Relaxed structures from a DFT study of interstitial H in amorphous Ga-Zn oxide (Ga:Zn = 1:1)

They can include metastable forms and reference structures, such as a clean host or a free molecule. Learned potentials proposed many of the starting structures, and made any amorphous part.

A periodic cell (Ga36HO90Zn36, charge +1), relaxed in r2SCAN:
163
Lattice="12.6973 0 0 0 12.6973 0 0 0 12.6973" pbc="T T T"
O 8.165 1.114 0.155
Zn 7.175 7.111 0.182
O 0.468 7.245 0.233
O 5.501 0.958 0.312
Zn 6.73 2.471 0.484
Zn 3.685 1.082 0.799
Ga 0.604 5.487 0.916
O 2.958 11.965 0.908
O 7.266 11.29 0.996
Zn 12.014 8.755 1.247
O 7.967 8.49 1.404
O 10.368 12.377 1.383
Zn 10.06 4.665 1.506
Ga 8.508 12.637 1.503
Ga 11.333 1.39 1.578
O 5.924 6.149 1.586
Zn 1.238 11.727 1.689
O 3.115 8.086 1.784
O 0.441 1.369 2.015
O 11.827 5.387 2.036
O 1.853 4.672 2.085
Ga 6.896 9.8 2.135
O 0.629 9.899 2.076
O 10.445 2.89 2.246
O 7.106 3.286 2.209
Zn 1.782 2.753 2.28
O 8.708 5.784 2.397
O 3.386 1.786 2.599
Zn 4.697 7.333 2.629
O 10.799 7.992 2.628
Ga 6.989 5.064 2.669
Ga 9.006 7.602 2.659
Ga 1.838 8.788 2.862
O 5.563 9.004 3.114
O 8.174 0.571 3.224
Ga 11.837 6.646 3.347
O 0.927 7.213 3.399
O 7.848 10.556 3.496
O 4.881 11.836 3.466
Ga 2.078 5.722 3.567
Ga 7.511 2.277 3.687
O 1.856 12.235 3.706
Ga 3.586 0.417 3.798
O 11.139 0.919 3.848
Zn 6.693 12.117 3.909
Zn 0.361 0.806 3.978
Ga 10.531 2.687 4.056
O 3.726 6.289 4.084
Zn 4.419 10.104 4.251
O 2.513 9.578 4.406
O 6.531 5.087 4.452
O 8.502 7.936 4.477
Zn 9.876 12.372 4.544
O 8.853 3.126 4.627
O 6.113 1.99 4.825
Ga 1.452 10.95 4.98
O 1.461 1.957 5.092
O 1.312 5.026 5.069
O 11.403 6.252 5.06
Ga 8.104 9.778 5.126
O 12.384 11.023 5.137
Zn 7.192 6.626 5.416
O 9.671 10.662 5.434
O 11.577 3.304 5.461
Zn 5.576 3.706 5.519
O 3.88 0.485 5.64
Ga 0.729 3.457 5.775
Zn 9.963 7.404 5.769
O 7.008 11.692 5.825
Ga 3.851 6.34 5.929
Zn 5.679 0.488 6.144
O 9.488 0.633 6.228
Zn 0.472 6.479 6.181
O 5.455 7.253 6.191
Zn 8.324 3.874 6.318
O 4.492 9.998 6.338
Ga 11.23 10.201 6.266
Zn 10.828 4.903 6.534
O 8.814 5.854 6.452
Zn 2.374 1.124 6.59
O 2.304 7.065 6.705
O 7.539 9.027 6.74
Zn 10.858 1.756 6.843
O 4.252 4.675 6.751
O 11.266 8.458 6.772
O 1.825 11.685 6.804
Ga 5.723 8.852 7.032
Ga 8.254 12.311 7.05
O 6.695 3.594 7.287
H 7.014 1.93 7.484
O 9.896 3.374 7.477
Ga 3.339 10.779 7.53
O 12.522 1.136 7.563
O 1.002 3.754 7.565
O 6.924 0.957 7.693
O 11.928 6.094 7.708
O 11.403 11.167 7.807
Ga 0.261 12.097 7.848
Ga 5.558 4.739 8.193
Zn 2.828 3.65 8.334
O 2.699 1.616 8.424
Zn 8.401 6.151 8.356
Ga 2.445 7.716 8.413
O 8.519 11.127 8.412
O 2.38 9.535 8.486
Ga 11.207 7.685 8.591
O 9.336 7.839 8.598
Ga 8.175 9.285 8.65
O 6.511 6.209 8.71
O 4.418 11.74 8.671
Zn 0.361 2.405 8.911
O 6.086 9.041 8.925
O 3.961 7.019 9.182
Ga 9.672 3.346 9.291
Zn 0.088 5.236 9.25
Ga 3.732 0.548 9.518
O 4.383 4.181 9.524
Zn 7.004 1.191 9.697
O 1.291 6.996 9.667
Zn 11.244 10.784 9.693
O 0.473 11.678 9.683
O 8.895 4.924 9.754
Ga 5.638 7.383 9.844
O 12.049 8.999 9.752
O 8.807 1.858 9.913
O 11.481 3.443 9.859
Zn 5.628 10.739 9.92
O 1.717 4.312 9.984
Zn 1.239 9.828 10.038
O 5.159 1.565 10.074
O 11.314 6.45 10.254
Zn 2.897 5.866 10.407
Zn 8.612 11.414 10.396
O 8.298 9.526 10.535
O 6.895 12.166 10.642
O 0.739 1.821 10.763
O 2.785 12.434 10.916
Ga 4.761 3.07 11.028
O 10.35 11.942 11.011
Ga 0.958 0.06 11.142
Ga 9.805 5.774 11.109
Zn 12.664 7.57 11.091
Zn 9.554 1.177 11.536
Ga 1.748 3.228 11.458
O 5.755 7.141 11.61
O 2.263 9.496 11.643
Ga 11.582 3.305 11.725
O 5.036 10.742 11.799
Zn 9.319 8.806 11.952
O 3.293 2.625 12.117
O 5.908 3.914 12.134
O 8.95 6.96 12.143
Ga 3.251 10.981 12.112
O 10.243 4.429 12.287
O 3.066 5.987 12.288
O 11.173 1.689 12.431
Ga 6.182 12.117 12.384
O 0.43 4.023 12.482
Zn 4.914 5.556 12.621
Ga 11.139 11.438 12.643
O 0.205 11.939 12.597
Zn 2.535 7.832 12.667
O 10.874 9.635 12.672

A periodic cell (Ga36HO90Zn36, charge +1), relaxed in HSE06:
163
Lattice="12.6973 0 0 0 12.6973 0 0 0 12.6973" pbc="T T T"
Zn 2.547 7.824 0.023
O 8.104 1.057 0.076
O 5.486 0.95 0.243
Zn 7.142 7.202 0.205
O 0.452 7.228 0.251
Zn 6.72 2.459 0.472
Zn 3.703 1.044 0.818
O 2.984 11.924 0.909
Ga 0.565 5.497 0.965
O 7.265 11.268 0.989
Zn 12.003 8.752 1.254
O 10.342 12.436 1.372
O 7.935 8.471 1.471
Ga 8.481 12.662 1.488
Ga 11.325 1.438 1.587
Zn 10.048 4.615 1.579
O 5.876 6.198 1.58
Zn 1.28 11.632 1.679
O 3.044 8.073 1.863
O 0.429 1.597 1.985
O 1.859 4.778 2.127
O 11.812 5.367 2.098
O 0.586 9.887 2.139
Zn 1.867 2.864 2.229
O 7.033 3.329 2.178
Ga 6.894 9.811 2.161
O 10.346 2.842 2.317
O 8.661 5.775 2.353
O 3.385 1.79 2.596
Ga 6.932 5.093 2.63
O 10.77 7.966 2.596
Zn 4.66 7.356 2.667
Ga 8.989 7.567 2.679
Ga 1.788 8.794 2.944
O 7.938 0.658 3.074
O 5.54 9.038 3.128
Ga 11.768 6.641 3.394
O 0.844 7.256 3.504
O 7.886 10.559 3.505
O 4.852 11.852 3.485
Ga 7.363 2.302 3.655
Ga 2.011 5.779 3.653
O 1.814 12.297 3.686
Ga 3.582 0.442 3.814
O 11.214 0.854 3.818
Zn 0.455 1.021 3.875
Zn 6.698 12.112 3.884
Ga 10.415 2.518 4.112
O 3.672 6.319 4.147
Zn 4.396 10.134 4.277
O 6.463 5.107 4.405
O 2.461 9.66 4.441
O 8.501 7.864 4.497
O 8.749 2.987 4.676
O 5.953 2.067 4.794
Zn 10.537 12.052 4.79
Ga 8.209 9.688 5.041
Ga 1.424 11.056 4.989
O 1.467 2.049 5.144
O 1.151 5.115 5.117
O 11.215 6.258 5.064
O 12.338 11.039 5.187
Zn 7.16 6.585 5.407
O 11.521 3.231 5.46
Zn 5.492 3.779 5.511
O 9.849 10.322 5.477
O 3.796 0.447 5.663
Ga 0.663 3.518 5.806
O 6.945 11.835 5.785
Ga 3.835 6.4 5.982
Zn 9.901 7.38 5.969
Zn 5.617 0.566 6.114
O 9.682 0.463 6.181
Zn 0.356 6.676 6.194
O 5.464 7.268 6.24
Zn 8.269 3.805 6.339
O 8.72 5.753 6.45
O 4.468 9.981 6.377
Ga 11.419 9.973 6.362
Zn 10.763 4.841 6.471
Zn 2.3 1.112 6.62
O 2.29 7.108 6.722
O 7.513 9.117 6.66
O 4.212 4.727 6.796
O 11.844 8.285 6.792
O 1.754 11.654 6.849
Zn 10.87 1.744 6.889
Ga 8.213 12.451 6.93
Ga 5.738 8.88 7.056
O 6.617 3.611 7.284
H 6.917 2.062 7.487
O 9.849 3.308 7.486
Ga 3.297 10.768 7.539
O 12.498 1.049 7.636
O 0.982 3.695 7.605
O 6.939 1.071 7.654
O 11.858 5.939 7.714
O 11.409 10.978 7.879
O 9.501 7.875 8.04
Ga 0.195 12.017 7.966
Ga 5.543 4.78 8.215
Zn 2.85 3.621 8.344
Zn 8.417 6.166 8.334
O 8.404 11.251 8.284
Ga 2.439 7.719 8.431
Ga 8.362 9.386 8.383
O 2.679 1.605 8.45
O 2.398 9.531 8.55
Ga 11.34 7.582 8.603
O 6.535 6.223 8.738
O 4.379 11.747 8.663
O 6.225 9.064 8.941
Zn 0.396 2.316 8.955
Zn 0.175 5.091 9.114
O 3.984 7.056 9.178
Ga 9.677 3.349 9.297
Ga 3.713 0.541 9.54
O 4.395 4.19 9.547
O 1.291 6.872 9.608
Zn 6.999 1.183 9.666
O 8.905 4.942 9.729
Ga 5.66 7.422 9.836
O 12.163 8.9 9.781
Zn 11.101 10.539 9.769
O 0.432 11.636 9.774
O 8.793 1.883 9.93
O 11.478 3.448 9.881
Zn 5.627 10.771 9.856
O 1.76 4.249 9.997
O 5.149 1.557 10.069
O 9.138 9.603 10.106
Zn 1.244 9.83 10.093
Zn 8.678 11.516 10.222
O 11.225 6.513 10.262
Zn 2.935 5.829 10.384
O 6.944 12.116 10.603
O 0.737 1.796 10.813
O 2.774 12.42 10.931
Ga 4.751 3.052 11.044
O 10.369 12 11.022
Ga 9.757 5.784 11.117
Zn 0.032 7.436 11.076
Ga 0.949 0.038 11.189
Zn 9.563 1.181 11.54
Ga 1.735 3.21 11.489
O 5.756 7.21 11.6
Ga 11.566 3.374 11.743
O 2.286 9.492 11.689
Zn 9.546 8.764 11.784
O 5.071 10.762 11.751
O 8.827 7.064 11.961
O 3.286 2.626 12.145
O 5.904 3.917 12.117
Ga 3.297 10.97 12.102
O 10.248 4.514 12.332
O 3.101 6.02 12.255
Ga 6.238 12.127 12.356
O 11.133 1.78 12.459
O 0.432 4.073 12.478
Zn 4.941 5.581 12.593
O 10.918 9.689 12.674
Ga 11.123 11.499 12.652
O 0.191 12.003 12.683

A periodic cell (Ga36HO90Zn36, charge -1), relaxed in r2SCAN:
163
Lattice="12.6973 0 0 0 12.6973 0 0 0 12.6973" pbc="T T T"
O 5.431 1.034 0.104
O 8.048 0.991 0.071
Zn 7.003 7.356 0.071
O 0.474 7.256 0.266
Zn 6.685 2.492 0.414
Zn 3.634 1.117 0.693
O 2.942 11.992 0.935
Ga 0.619 5.517 1.005
O 7.263 11.302 0.95
Zn 12.04 8.842 1.232
O 10.366 12.396 1.322
O 7.854 8.466 1.43
O 5.843 6.197 1.458
Ga 8.504 12.611 1.514
Ga 11.341 1.383 1.599
Zn 1.159 11.915 1.65
Zn 10.088 4.633 1.716
O 3.191 8.192 1.684
O 0.471 1.272 1.945
O 0.641 10.033 2.033
O 7.136 3.388 2.078
Ga 6.939 9.865 2.144
O 1.875 4.724 2.169
O 11.846 5.418 2.155
O 10.431 2.808 2.393
O 8.716 5.832 2.406
O 3.478 1.759 2.518
Ga 6.969 5.175 2.503
O 10.77 8.056 2.507
Zn 1.897 2.82 2.628
Zn 4.736 7.412 2.588
Ga 8.984 7.663 2.622
Ga 1.893 8.903 2.727
O 7.934 0.706 3.051
O 5.625 9.05 3.131
O 0.925 7.344 3.223
Ga 11.816 6.803 3.361
O 8.056 10.623 3.386
O 4.976 11.828 3.51
Ga 7.472 2.399 3.583
Ga 2.057 5.885 3.59
Ga 3.678 0.397 3.715
O 1.903 12.325 3.822
O 11.251 0.798 3.921
Zn 6.806 12.118 3.94
Zn 0.457 0.938 3.974
O 3.73 6.423 4.034
Ga 10.462 2.468 4.239
O 6.471 5.231 4.253
O 2.599 9.606 4.285
Zn 4.515 10.091 4.308
O 8.462 8.003 4.429
O 1.538 2.435 4.633
O 6.148 2.23 4.849
O 8.779 2.947 4.759
Ga 1.529 10.908 4.961
Zn 10.783 11.958 4.998
O 1.176 5.323 5.084
O 11.35 6.699 5.097
Ga 8.249 9.859 5.072
O 12.451 10.792 5.189
O 11.48 3.565 5.317
Zn 7.273 6.598 5.309
Zn 5.664 3.985 5.481
O 3.948 0.678 5.551
Ga 0.6 3.69 5.596
O 9.99 10.238 5.558
O 7.245 11.467 5.721
Ga 3.932 6.471 5.875
Zn 9.824 7.538 5.905
O 9.767 0.506 6.214
Zn 5.672 0.867 6.202
Zn 0.402 6.778 6.172
O 5.593 7.247 6.192
O 4.643 9.939 6.312
Zn 2.391 1.253 6.365
Zn 10.494 4.866 6.457
O 8.806 5.962 6.463
Ga 11.569 9.743 6.531
Zn 8.043 2.73 6.583
O 4.214 4.756 6.598
O 2.431 7.194 6.616
O 0.429 0.866 6.65
O 2.022 11.446 6.738
O 7.678 8.998 6.79
Ga 8.319 12.335 6.908
H 0.352 1.722 7.145
O 0.074 8.456 7.149
Ga 5.865 8.813 7.099
O 6.716 3.984 7.324
O 7.145 1.037 7.423
O 0.888 3.427 7.402
O 9.729 3.227 7.505
Ga 3.5 10.646 7.543
Zn 10.715 1.358 7.58
O 10.282 8.472 7.637
O 11.78 5.891 7.689
O 11.63 11.163 7.736
Ga 0.536 12.034 7.742
Zn 7.921 5.539 8.081
Ga 5.242 4.79 8.179
Ga 8.801 9.418 8.219
O 2.693 1.383 8.324
Ga 2.301 7.751 8.328
O 8.771 11.276 8.3
Zn 2.542 3.31 8.474
Ga 11.787 7.621 8.64
O 4.548 11.723 8.606
O 2.614 9.515 8.673
Zn 12.665 4.641 8.795
O 6.274 6.155 8.856
O 5.763 9.01 8.952
O 3.708 6.873 9.198
Ga 9.553 3.357 9.318
Zn 7.006 1.106 9.423
Zn 12.04 1.732 9.441
O 4.145 4.019 9.441
Ga 3.785 0.462 9.456
O 0.976 7.035 9.47
Zn 11.386 10.92 9.639
O 0.648 11.759 9.594
O 8.789 4.951 9.71
Ga 5.367 7.412 9.84
O 5.199 1.532 9.944
O 1.509 4.253 9.936
Zn 5.619 10.676 9.928
O 8.707 1.878 9.954
O 11.31 3.576 10.035
O 12.196 9.171 9.95
O 8.743 9.345 10.044
Zn 1.341 9.86 10.093
Zn 8.637 11.265 10.283
Zn 2.593 5.817 10.351
O 10.952 6.934 10.363
O 6.969 12.101 10.518
O 0.647 1.736 10.825
Ga 4.695 2.986 10.948
O 2.909 12.414 10.945
O 10.331 11.959 10.97
Ga 1.098 0.01 11.142
Ga 9.594 5.84 11.084
Zn 12.627 7.576 11.17
Ga 1.586 3.212 11.449
Zn 9.8 8.575 11.435
Zn 9.5 1.124 11.522
O 5.472 7.284 11.63
O 2.359 9.512 11.697
O 5.135 10.8 11.826
Ga 11.404 3.509 11.909
O 3.176 2.582 11.988
O 5.796 3.915 12.039
O 8.691 7.101 11.96
O 2.92 5.917 12.226
Ga 3.363 10.967 12.197
Ga 6.314 12.234 12.3
O 10.113 4.661 12.423
O 11.031 1.835 12.479
O 0.356 4.077 12.532
Zn 4.822 5.565 12.525
O 0.188 11.921 12.511
Zn 2.602 7.801 12.606
O 10.878 9.624 12.619
Ga 11.12 11.42 12.588

A periodic cell (Ga36HO90Zn36, charge -1), relaxed in HSE06:
163
Lattice="12.6973 0 0 0 12.6973 0 0 0 12.6973" pbc="T T T"
O 5.397 0.999 0.135
O 7.997 0.959 0.054
Zn 6.995 7.333 0.067
O 0.45 7.244 0.261
Zn 6.633 2.47 0.432
Zn 3.592 1.067 0.703
O 7.225 11.278 0.946
Ga 0.621 5.518 1
O 2.905 11.945 0.964
Zn 11.992 8.816 1.228
O 10.306 12.348 1.272
O 7.827 8.441 1.443
O 5.827 6.192 1.467
Zn 1.053 11.854 1.503
Ga 8.463 12.578 1.489
Ga 11.286 1.315 1.566
Zn 10.117 4.636 1.715
O 3.132 8.174 1.72
O 0.369 0.996 1.799
O 0.586 10.025 2.017
O 7.133 3.384 2.075
Ga 6.929 9.85 2.141
O 1.971 4.909 2.159
O 11.882 5.418 2.183
O 10.474 2.798 2.365
O 8.715 5.817 2.399
O 3.567 1.798 2.513
Ga 6.967 5.17 2.495
O 10.745 8.027 2.514
Zn 4.721 7.426 2.588
Ga 8.964 7.646 2.626
Ga 1.86 8.957 2.737
Zn 2.305 3.142 2.778
O 7.948 0.702 3.023
O 5.577 9.091 3.099
O 0.874 7.439 3.298
Ga 11.8 6.803 3.383
O 8.041 10.612 3.375
Ga 7.539 2.401 3.562
Ga 2.04 6.031 3.623
O 4.982 11.902 3.629
Ga 3.705 0.489 3.785
Zn 0.532 1.038 3.769
O 11.303 0.822 3.916
Zn 6.838 12.126 3.948
O 1.978 12.44 3.964
O 3.733 6.472 4.066
Ga 10.529 2.483 4.213
O 6.469 5.249 4.239
O 2.586 9.673 4.272
Zn 4.503 10.13 4.31
O 1.491 2.581 4.433
O 8.449 8.007 4.425
O 8.844 2.953 4.726
O 6.256 2.256 4.863
Ga 1.551 10.98 4.973
Zn 10.841 11.981 4.987
O 1.171 5.369 5.078
O 11.315 6.676 5.108
Ga 8.277 9.87 5.062
O 12.49 10.826 5.236
O 11.502 3.574 5.33
Zn 7.267 6.603 5.316
Zn 5.686 3.996 5.471
O 10.03 10.22 5.509
O 4.002 0.942 5.576
Ga 0.628 3.711 5.559
O 7.301 11.467 5.719
Ga 3.941 6.483 5.9
Zn 9.801 7.542 5.91
O 9.796 0.493 6.203
Zn 5.732 0.932 6.22
Zn 0.381 6.783 6.186
O 5.597 7.259 6.206
O 4.639 9.954 6.331
Zn 10.502 4.887 6.435
Zn 8.069 2.739 6.544
O 8.793 5.964 6.474
Ga 11.57 9.748 6.526
Zn 2.473 0.972 6.561
O 4.236 4.765 6.587
O 2.439 7.2 6.633
O 0.495 0.907 6.662
O 7.679 9.009 6.782
O 2.061 11.499 6.774
Ga 8.362 12.329 6.913
H 0.45 1.778 7.137
O 0.056 8.458 7.148
Ga 5.871 8.825 7.095
O 6.724 3.964 7.319
O 7.195 1.026 7.436
O 0.922 3.435 7.365
Zn 10.744 1.411 7.525
O 9.734 3.239 7.505
O 10.277 8.476 7.635
Ga 3.501 10.614 7.588
O 11.787 5.896 7.701
O 11.61 11.167 7.726
Ga 0.493 12.05 7.723
Zn 7.922 5.513 8.094
Ga 5.25 4.766 8.169
Ga 8.794 9.405 8.212
Ga 2.299 7.73 8.345
O 8.793 11.256 8.294
O 2.677 1.353 8.456
Zn 2.546 3.289 8.465
Ga 11.776 7.625 8.639
O 2.58 9.495 8.675
O 4.524 11.703 8.651
Zn 12.671 4.616 8.773
O 6.266 6.13 8.855
O 5.732 8.988 8.945
O 3.698 6.849 9.205
Ga 9.561 3.344 9.316
Zn 7.009 1.092 9.428
Zn 12.04 1.73 9.444
O 4.158 3.979 9.416
Ga 3.797 0.43 9.543
O 0.97 7.032 9.485
Zn 11.387 10.926 9.629
O 0.652 11.757 9.552
O 8.797 4.93 9.721
Ga 5.358 7.384 9.83
O 8.704 1.879 9.948
O 1.507 4.223 9.936
O 12.18 9.168 9.943
Zn 5.609 10.638 9.949
O 5.208 1.511 9.986
O 11.312 3.572 10.04
O 8.671 9.31 10.026
Zn 1.323 9.857 10.107
Zn 8.603 11.23 10.266
Zn 2.555 5.812 10.354
O 10.926 6.941 10.354
O 6.947 12.078 10.519
O 0.611 1.72 10.868
Ga 4.678 2.982 10.946
O 10.286 11.929 10.948
O 2.879 12.389 10.992
Ga 9.599 5.82 11.089
Ga 1.069 12.689 11.108
Zn 12.595 7.572 11.166
Zn 9.753 8.546 11.401
Zn 9.458 1.102 11.517
Ga 1.578 3.19 11.451
O 5.473 7.268 11.616
O 2.356 9.489 11.698
O 5.109 10.792 11.835
Ga 11.415 3.483 11.914
O 3.165 2.56 11.981
O 5.764 3.901 12.049
O 8.677 7.063 11.962
O 2.909 5.916 12.216
Ga 3.344 10.94 12.221
Ga 6.291 12.225 12.296
O 10.163 4.673 12.427
O 0.143 11.763 12.358
O 10.978 1.823 12.461
Zn 4.81 5.566 12.525
O 0.365 4.057 12.551
Zn 2.574 7.788 12.632
O 10.817 9.579 12.613
Ga 11.064 11.367 12.55

A periodic cell (Ga36HO90Zn36, charge -1), relaxed in r2SCAN:
163
Lattice="12.6973 0 0 0 12.6973 0 0 0 12.6973" pbc="T T T"
O 8.063 1.005 0.044
O 5.461 1.026 0.134
Zn 7.067 7.27 0.087
O 0.451 7.235 0.256
Zn 6.731 2.486 0.439
Zn 3.695 1.071 0.78
O 7.262 11.301 0.929
Ga 0.556 5.488 0.97
O 2.994 11.953 0.968
Zn 12.026 8.81 1.2
O 7.924 8.484 1.358
O 10.344 12.449 1.406
O 5.866 6.227 1.493
Ga 8.483 12.637 1.502
Ga 11.316 1.464 1.648
Zn 10.109 4.668 1.629
Zn 1.256 11.714 1.698
O 3.129 8.164 1.791
O 0.45 1.527 2.007
O 7.104 3.392 2.116
O 1.89 4.758 2.107
Ga 6.935 9.844 2.102
O 0.603 9.93 2.121
Zn 1.841 2.852 2.229
O 11.866 5.371 2.196
O 8.698 5.839 2.331
O 10.333 2.873 2.41
Ga 6.964 5.172 2.547
O 10.768 8.017 2.496
O 3.384 1.79 2.576
Zn 4.706 7.394 2.632
Ga 8.976 7.657 2.635
Ga 1.85 8.836 2.88
O 7.867 0.712 3.038
O 5.596 9.074 3.109
Ga 11.793 6.762 3.375
O 0.905 7.29 3.39
O 8.031 10.601 3.356
O 4.89 11.877 3.521
Ga 7.376 2.384 3.621
Ga 2.018 5.783 3.627
O 1.823 12.293 3.741
Ga 3.586 0.443 3.8
O 11.228 0.832 3.851
Zn 0.459 1.016 3.92
Zn 6.742 12.091 3.882
O 3.692 6.35 4.068
Ga 10.368 2.47 4.216
O 6.449 5.247 4.293
Zn 4.469 10.132 4.305
O 8.417 7.982 4.415
O 2.53 9.657 4.402
O 5.956 2.24 4.772
O 8.694 2.908 4.814
Zn 10.698 11.953 4.878
Ga 1.455 10.995 5.023
O 1.102 5.134 5.065
O 11.272 6.568 5.081
Ga 8.196 9.853 5.058
O 1.428 2.098 5.154
O 12.389 10.95 5.324
Zn 7.231 6.605 5.385
O 11.431 3.305 5.536
Zn 5.652 3.985 5.529
O 9.966 10.199 5.465
O 3.819 0.548 5.653
O 7.204 11.461 5.657
Ga 0.585 3.567 5.813
Ga 3.899 6.443 5.904
Zn 9.792 7.5 5.877
O 9.738 0.474 6.113
Zn 5.566 0.877 6.147
Zn 0.373 6.701 6.147
O 5.525 7.284 6.213
O 4.562 9.996 6.346
O 8.794 5.916 6.449
Zn 10.507 4.862 6.547
Ga 11.471 9.756 6.523
Zn 2.26 1.127 6.612
O 2.362 7.114 6.616
Zn 8.058 2.748 6.689
O 4.197 4.754 6.718
O 7.634 8.988 6.767
O 1.841 11.644 6.847
Ga 8.256 12.404 6.822
Zn 10.875 1.728 6.994
O 12.671 8.45 7.052
Ga 5.817 8.873 7.098
O 7.051 1.078 7.315
O 6.726 4.022 7.318
Ga 3.383 10.739 7.541
O 12.548 1.015 7.587
O 9.754 3.203 7.614
O 0.947 3.674 7.611
O 11.819 5.918 7.613
O 10.157 8.417 7.622
O 11.408 10.985 7.907
Ga 0.235 11.962 7.916
Zn 8.054 5.495 8.132
Ga 5.344 4.897 8.232
Ga 8.749 9.474 8.222
O 8.475 11.287 8.209
Ga 2.356 7.713 8.323
Zn 2.745 3.584 8.405
O 2.63 1.573 8.457
Ga 11.696 7.634 8.55
O 2.54 9.509 8.606
O 4.423 11.79 8.633
O 6.42 6.246 8.845
Zn 0.345 2.268 8.971
O 5.868 9.07 8.965
Zn 0.013 5.013 9.072
O 3.84 6.907 9.144
Zn 6.935 1.087 9.341
Ga 3.695 0.525 9.533
Ga 9.619 3.138 9.497
O 4.289 4.119 9.53
O 1.123 6.897 9.467
O 8.823 1.398 9.571
O 8.87 4.835 9.708
O 0.524 11.639 9.734
Ga 5.474 7.463 9.846
Zn 11.169 10.576 9.823
O 11.529 3.454 9.869
O 12.251 8.975 9.936
Zn 5.613 10.753 9.879
O 5.171 1.548 9.967
O 1.649 4.265 10.025
O 9.221 9.66 10.021
Zn 1.329 9.83 10.104
Zn 8.766 11.717 10.075
O 11.187 6.586 10.162
Zn 2.754 5.844 10.38
O 6.949 12.094 10.498
O 0.74 1.755 10.806
Ga 4.751 3.002 11.014
Ga 9.703 5.836 10.997
O 10.42 12.067 11.018
O 2.82 12.43 10.98
Zn 12.659 7.43 11.118
Ga 0.976 0.009 11.185
H 9.44 3.019 11.224
Zn 9.515 1.279 11.504
Ga 1.675 3.196 11.505
O 5.555 7.282 11.627
O 8.683 7.137 11.735
Zn 9.539 8.791 11.71
O 2.343 9.511 11.719
Ga 11.446 3.438 11.768
O 5.112 10.816 11.79
O 3.263 2.613 12.109
O 5.871 3.935 12.082
Ga 3.349 10.985 12.168
O 2.999 5.987 12.254
Ga 6.318 12.225 12.269
O 10.435 4.857 12.395
O 11.134 1.821 12.539
O 0.393 4.018 12.544
Zn 4.867 5.579 12.548
Zn 2.573 7.828 12.684
O 10.864 9.723 12.671
Ga 11.108 11.541 12.653
O 0.202 11.975 12.676
